Relaxed surfaces of PbTa2O6 (Pnma)

Miller indices refer to the conventional cell with roughly a = 11.1 Å, b = 7.7 Å, c = 5.7 Å. A slab's termination, or an adsorbate's site, needn't be the most stable one. Unless it was free, the lattice is the bulk crystal's, which may come from another functional.

A (101) slab (72 O, 12 Pb and 24 Ta atoms), relaxed in r2SCAN:
108
Lattice="7.6559 0 0 0 12.4456 0 0 0 30.1001" pbc="T T F"
Pb 1.914 2.019 7.711
Pb 1.914 8.003 7.81
O 0.441 3.71 7.925
O 3.387 3.71 7.925
O 1.914 11.355 8.423
O 0.348 6.617 8.792
O 3.48 6.617 8.792
O 5.742 11.031 8.878
O 3.927 0.743 8.98
O 7.557 0.743 8.98
O 5.742 4.854 9.183
O 0.356 9.285 9.205
O 3.472 9.285 9.205
Ta 0.056 11.225 9.161
Ta 3.772 11.225 9.161
Ta 0.025 4.76 9.346
Ta 3.803 4.76 9.346
O 1.914 4.657 10.073
O 5.742 7.999 10.077
Ta 3.885 7.759 10.513
Ta 7.599 7.759 10.513
O 1.914 1.537 10.558
O 4.166 3.237 10.715
O 7.318 3.237 10.715
Ta 3.86 1.411 10.844
Ta 7.623 1.411 10.844
O 1.914 7.709 10.86
O 0.245 11.557 10.943
O 3.583 11.557 10.943
O 5.742 0.937 11.146
O 4.099 5.975 11.21
O 7.385 5.975 11.21
O 4.177 8.687 12.197
O 7.307 8.687 12.197
Pb 5.742 10.809 12.348
Pb 5.742 4.585 12.43
Pb 1.914 5.375 12.366
O 0.304 1.213 12.795
O 3.524 1.213 12.795
Pb 1.914 11.432 13.034
O 1.914 8.913 13.734
O 0.242 3.963 13.86
O 3.586 3.963 13.86
O 5.742 2.212 14.147
Ta 0.039 8.487 14.124
Ta 3.789 8.487 14.124
O 4.09 10.63 14.086
O 7.394 10.63 14.086
O 0.33 6.654 14.382
O 3.498 6.654 14.382
Ta 0.017 2.135 14.475
Ta 3.811 2.135 14.475
O 5.742 8.346 14.475
O 1.914 1.925 14.956
O 5.742 5.293 15.144
Ta 3.845 5.083 15.625
Ta 7.639 5.083 15.625
O 1.914 11.317 15.625
O 4.158 0.564 15.718
O 7.326 0.564 15.718
O 1.914 5.006 15.953
O 0.262 9.034 16.015
O 3.566 9.034 16.015
Ta 3.867 11.177 15.976
Ta 7.617 11.177 15.976
O 4.07 3.255 16.24
O 7.414 3.255 16.24
O 5.742 10.75 16.366
Pb 5.742 8.231 17.066
O 4.132 6.005 17.305
O 7.352 6.005 17.305
Pb 5.742 1.843 17.734
Pb 1.914 2.633 17.67
Pb 1.914 8.855 17.753
O 0.349 10.977 17.903
O 3.479 10.977 17.903
O 0.271 1.243 18.89
O 3.557 1.243 18.89
O 1.914 6.281 18.954
O 4.073 8.107 19.157
O 7.411 8.107 19.157
O 5.742 11.955 19.24
Ta 0.032 5.807 19.256
Ta 3.795 5.807 19.256
O 0.338 3.981 19.385
O 3.49 3.981 19.385
O 5.742 5.681 19.542
Ta 0.057 11.904 19.587
Ta 3.771 11.904 19.587
O 5.742 2.561 20.027
O 1.914 11.664 20.023
Ta 3.853 2.458 20.754
Ta 7.631 2.458 20.754
O 1.914 2.364 20.917
Ta 3.884 8.438 20.939
Ta 7.6 8.438 20.939
O 4.184 10.379 20.895
O 7.3 10.379 20.895
O 0.099 6.475 21.12
O 3.729 6.475 21.12
O 1.914 8.632 21.222
O 4.176 0.601 21.308
O 7.308 0.601 21.308
O 5.742 8.309 21.677
O 4.269 3.508 22.175
O 7.214 3.508 22.175
Pb 5.742 11.661 22.29
Pb 5.742 5.199 22.389

A (101) slab (72 O, 12 Pb and 24 Ta atoms), relaxed in r2SCAN with the first 38 atoms held:
108
Lattice="7.6559 0 0 0 12.4456 0 0 0 29.2673" pbc="T T F"
O 5.742 0.949 11.679
O 4.181 8.633 12.533
O 7.303 8.633 12.533
Pb 5.742 10.881 12.519
Pb 5.742 4.477 12.87
Pb 1.914 5.355 12.878
O 0.353 1.199 13.216
O 3.475 1.199 13.216
Pb 1.914 11.396 13.229
O 1.914 8.883 14.07
O 0.261 3.944 14.207
O 3.567 3.944 14.207
O 4.089 10.617 14.439
O 7.395 10.617 14.439
O 5.742 2.238 14.524
Ta 0.027 8.513 14.507
Ta 3.801 8.513 14.507
O 0.353 6.647 14.718
O 3.475 6.647 14.718
O 5.742 8.316 14.805
Ta 0.027 2.109 14.858
Ta 3.801 2.109 14.858
O 1.914 1.968 15.413
O 5.742 5.25 15.405
Ta 3.855 5.109 15.96
Ta 7.629 5.109 15.96
O 1.914 11.348 16.013
O 4.181 0.571 16.1
O 7.303 0.571 16.1
O 1.914 4.98 16.294
Ta 3.855 11.151 16.311
Ta 7.629 11.151 16.311
O 0.261 9.046 16.379
O 3.567 9.046 16.379
O 4.089 3.275 16.611
O 7.395 3.275 16.611
O 5.742 10.78 16.748
Pb 5.742 8.267 17.589
Pb 5.742 0.544 7.462
O 4.297 11.262 7.601
O 7.186 11.262 7.601
Pb 5.742 6.919 8.178
Pb 1.914 7.961 8.162
Pb 1.914 1.711 8.288
O 0.421 3.525 8.323
O 3.407 3.525 8.323
O 0.28 6.503 9.096
O 3.548 6.503 9.096
O 1.914 11.326 9.101
O 5.742 4.934 9.318
O 4.163 0.727 9.37
O 7.321 0.727 9.37
Ta 3.833 11.048 9.364
Ta 7.651 11.048 9.364
O 0.371 9.109 9.566
O 3.457 9.109 9.566
Ta 0.056 4.55 9.76
Ta 3.772 4.55 9.76
O 5.742 10.764 9.949
O 5.742 7.783 10.279
O 1.914 4.639 10.382
O 1.914 1.564 10.759
Ta 3.852 7.67 10.946
Ta 7.631 7.67 10.946
O 4.218 3.162 11.048
O 7.266 3.162 11.048
Ta 3.859 1.225 11.233
Ta 7.625 1.225 11.233
O 1.914 7.559 11.214
O 0.273 11.69 11.344
O 3.555 11.69 11.344
O 4.105 5.893 11.564
O 7.379 5.893 11.564
O 4.123 6.057 17.566
O 7.361 6.057 17.566
Pb 5.742 1.715 17.799
Pb 1.914 2.83 17.861
Pb 1.914 8.983 18.232
O 0.298 10.992 18.266
O 3.53 10.992 18.266
O 1.914 6.145 19.189
O 0.196 1.341 19.252
O 3.632 1.341 19.252
Ta 0.019 5.795 19.589
Ta 3.809 5.795 19.589
O 5.742 5.791 19.644
O 4.007 8.004 19.555
O 7.477 8.004 19.555
O 5.742 12.018 19.604
O 0.228 3.935 19.702
O 3.6 3.935 19.702
Ta 3.837 11.74 20.098
Ta 7.647 11.74 20.098
O 1.914 11.775 20.241
Ta 0.029 2.261 20.86
Ta 3.799 2.261 20.86
O 5.742 2.676 21.071
O 4.048 10.187 21.104
O 7.436 10.187 21.104
O 1.914 2.538 21.395
O 0.148 6.325 21.432
O 3.68 6.325 21.432
Ta 3.872 8.258 21.385
Ta 7.612 8.258 21.385
O 3.987 0.563 21.627
O 7.497 0.563 21.627
O 1.914 8.463 21.752
O 5.742 8.205 22.017

A (010) slab (48 O, 8 Pb and 16 Ta atoms), relaxed in r2SCAN:
72
Lattice="5.7035 0 0 0 11.0618 0 0 0 30.2118" pbc="T T F"
Pb 0.699 5.82 7.16
O 2.128 4.088 7.269
O 2.539 7.142 7.285
O 4.019 2.532 8.81
O 4.821 8.064 8.81
Ta 2.705 3.903 8.99
O 4.092 5.363 8.972
Ta 3.091 7.141 9.021
O 4.641 10.878 8.955
O 1.588 5.728 9.378
O 1.029 2.944 9.537
O 1.906 8.632 9.547
Ta 5.472 1.502 9.606
Ta 0.166 9.489 9.579
O 1.243 0.165 9.677
Pb 5.516 5.157 10.96
O 3.036 3.906 11.144
O 3.571 7.038 11.14
O 4.907 1.452 11.328
O 5.423 9.401 11.331
Pb 2.927 10.656 11.323
O 0.902 3.083 12.809
O 1.631 5.773 12.83
O 1.95 8.676 12.797
O 1.21 0.219 12.936
Ta 3.076 7.111 12.937
Ta 2.684 3.951 12.973
O 4.074 5.325 13.339
Ta 5.532 1.603 13.367
Ta 0.217 9.504 13.421
O 3.764 2.458 13.525
O 4.817 7.935 13.547
O 4.496 10.842 13.53
Pb 0.178 5.916 14.909
O 2.106 4.082 15.015
O 2.626 7.163 15.028
O 0.226 1.633 15.184
O 0.746 9.613 15.196
Pb 2.674 0.385 15.303
O 3.738 2.405 16.664
O 4.059 5.311 16.682
O 4.791 7.989 16.687
Ta 2.635 3.973 16.791
Ta 3.023 7.134 16.845
O 4.481 10.856 16.872
Ta 0.168 9.482 17.239
Ta 5.479 1.58 17.275
O 1.642 5.749 17.276
O 1.221 0.243 17.382
O 0.902 3.145 17.415
O 1.95 8.614 17.403
O 3.133 3.87 18.881
Pb 5.628 5.125 18.889
O 3.648 6.983 18.883
O 4.985 1.507 19.071
O 5.519 9.437 19.068
Pb 3.04 10.688 19.251
O 1.609 5.696 20.534
Ta 2.685 3.958 20.632
Ta 3.084 7.033 20.605
O 0.946 3.101 20.664
O 1.823 8.475 20.675
O 1.263 0.197 20.834
Ta 5.464 1.61 21.191
Ta 0.147 9.434 21.221
O 4.463 10.894 21.24
O 3.914 5.347 21.257
O 3.734 2.533 21.402
O 4.536 8.063 21.401
O 0.312 1.611 22.927
O 0.723 9.619 22.942
Pb 2.152 0.29 23.051

A (001) slab (48 O, 8 Pb and 16 Ta atoms), relaxed in r2SCAN:
72
Lattice="7.6559 0 0 0 11.0618 0 0 0 25.8993" pbc="T T F"
O 3.964 0.214 7.547
O 7.52 0.214 7.547
O 1.914 9.338 7.876
O 4.195 3.271 8.096
O 7.289 3.271 8.096
O 5.742 9.238 8.355
Ta 0.054 9.622 8.506
Ta 3.774 9.622 8.506
Pb 1.914 6.038 8.741
O 1.914 1.627 8.817
Pb 5.742 4.834 8.788
Ta 3.856 1.661 8.85
Ta 7.628 1.661 8.85
O 5.742 1.336 9.447
O 0.341 7.837 9.47
O 3.487 7.837 9.47
O 0.226 10.618 10.019
O 3.602 10.618 10.019
O 0.343 5.313 10.281
O 3.485 5.313 10.281
O 0.251 2.303 10.788
O 3.577 2.303 10.788
O 5.742 7.05 10.834
O 5.742 4.02 11.143
Ta 3.866 7.18 11.286
Ta 7.618 7.18 11.286
Pb 5.742 10.871 11.451
Ta 0.022 3.945 11.71
Ta 3.806 3.945 11.71
O 1.914 7.228 11.714
Pb 1.914 0.533 11.795
O 1.914 4.055 12.19
O 4.205 8.707 12.414
O 7.279 8.707 12.414
O 4.079 5.797 12.694
O 7.405 5.797 12.694
O 4.079 0.266 13.205
O 7.405 0.266 13.205
O 4.205 3.176 13.485
O 7.279 3.176 13.485
O 1.914 9.586 13.709
Pb 1.914 6.064 14.105
O 1.914 1.697 14.185
Ta 0.022 9.476 14.19
Ta 3.806 9.476 14.19
Pb 5.742 5.34 14.448
Ta 3.866 1.649 14.614
Ta 7.618 1.649 14.614
O 5.742 9.55 14.756
O 5.742 1.519 15.065
O 0.251 7.834 15.111
O 3.577 7.834 15.111
O 0.343 10.844 15.619
O 3.485 10.844 15.619
O 0.226 5.087 15.881
O 3.602 5.087 15.881
O 0.341 2.306 16.429
O 3.487 2.306 16.429
O 5.742 6.866 16.453
Ta 3.856 7.192 17.049
Ta 7.628 7.192 17.049
O 1.914 7.158 17.083
Pb 5.742 10.364 17.111
Pb 1.914 0.507 17.159
Ta 0.054 4.092 17.393
Ta 3.774 4.092 17.393
O 5.742 3.707 17.545
O 4.195 8.801 17.803
O 7.289 8.801 17.803
O 1.914 3.807 18.023
O 3.964 5.745 18.352
O 7.52 5.745 18.352

A (201) slab (72 O, 12 Pb and 24 Ta atoms), relaxed in r2SCAN:
108
Lattice="7.6559 0 0 0 15.8896 0 0 0 26.1828" pbc="T T F"
O 1.914 3.498 7.315
O 0.164 1.321 7.464
O 3.664 1.321 7.464
Pb 1.914 6.752 7.511
O 5.742 3.238 7.584
O 5.742 15.49 7.613
Ta 0.055 3.14 7.921
Ta 3.773 3.14 7.921
O 1.914 15.165 8.122
Ta 3.901 15.365 8.237
Ta 7.583 15.365 8.237
O 0.452 8.244 8.341
O 3.376 8.244 8.341
O 4.048 13.485 8.31
O 7.436 13.485 8.31
O 3.84 5.141 8.459
O 7.643 5.141 8.459
Pb 5.742 11.947 9.002
Pb 1.914 12.487 9.294
O 0.21 2.932 9.748
O 3.618 2.932 9.748
O 5.742 8.938 9.852
Ta 0.031 8.756 10.035
Ta 3.797 8.756 10.035
O 4.163 15.802 10.014
O 7.32 15.802 10.014
O 0.241 10.712 10.063
O 3.587 10.712 10.063
Ta 3.853 5.122 10.382
Ta 7.63 5.122 10.382
O 1.914 5.219 10.371
O 5.742 4.561 10.574
O 1.914 8.49 10.688
O 4.15 6.897 10.834
O 7.334 6.897 10.834
Pb 5.742 2.006 10.931
O 0.375 13.137 11.347
O 3.453 13.137 11.347
O 1.914 15.461 11.518
Pb 1.914 2.292 11.636
O 5.742 11.667 11.611
Ta 0.044 14.923 11.803
Ta 3.784 14.923 11.803
O 5.742 14.693 11.985
Ta 3.856 11.221 12.1
Ta 7.628 11.221 12.1
O 0.259 4.223 12.224
O 3.569 4.223 12.224
O 4.109 9.348 12.207
O 7.375 9.348 12.207
O 1.914 11.085 12.32
O 4.076 1.087 12.461
O 7.408 1.087 12.461
Pb 5.742 7.578 13.02
Pb 1.914 8.312 13.163
O 0.248 14.803 13.721
O 3.58 14.803 13.721
O 5.742 4.805 13.863
O 0.281 6.542 13.976
O 3.547 6.542 13.976
O 4.087 11.666 13.959
O 7.397 11.666 13.959
Ta 0.028 4.668 14.083
Ta 3.8 4.668 14.083
O 1.914 1.197 14.198
Ta 3.872 0.966 14.38
Ta 7.612 0.966 14.38
Pb 5.742 13.597 14.547
O 1.914 4.223 14.572
O 5.742 0.429 14.665
O 4.203 2.753 14.836
O 7.281 2.753 14.836
O 0.322 8.992 15.349
O 3.506 8.992 15.349
Pb 1.914 13.884 15.251
O 5.742 7.4 15.495
O 1.914 11.329 15.608
O 5.742 10.67 15.812
Ta 0.025 10.768 15.801
Ta 3.803 10.768 15.801
O 4.069 5.178 16.12
O 7.415 5.178 16.12
Ta 3.859 7.134 16.148
Ta 7.625 7.134 16.148
O 0.336 0.087 16.169
O 3.492 0.087 16.169
O 1.914 6.952 16.331
O 4.038 12.958 16.435
O 7.446 12.958 16.435
Pb 5.742 3.402 16.889
Pb 1.914 3.943 17.181
O 0.012 10.749 17.724
O 3.816 10.749 17.724
O 4.279 7.646 17.841
O 7.204 7.646 17.841
Ta 0.073 0.525 17.946
Ta 3.755 0.525 17.946
O 0.22 2.405 17.873
O 3.608 2.405 17.873
O 5.742 0.724 18.061
Ta 3.882 12.75 18.262
Ta 7.601 12.75 18.262
O 1.914 0.399 18.57
O 1.914 12.651 18.599
Pb 5.742 9.138 18.672
O 3.992 14.569 18.719
O 7.492 14.569 18.719
O 5.742 12.392 18.868
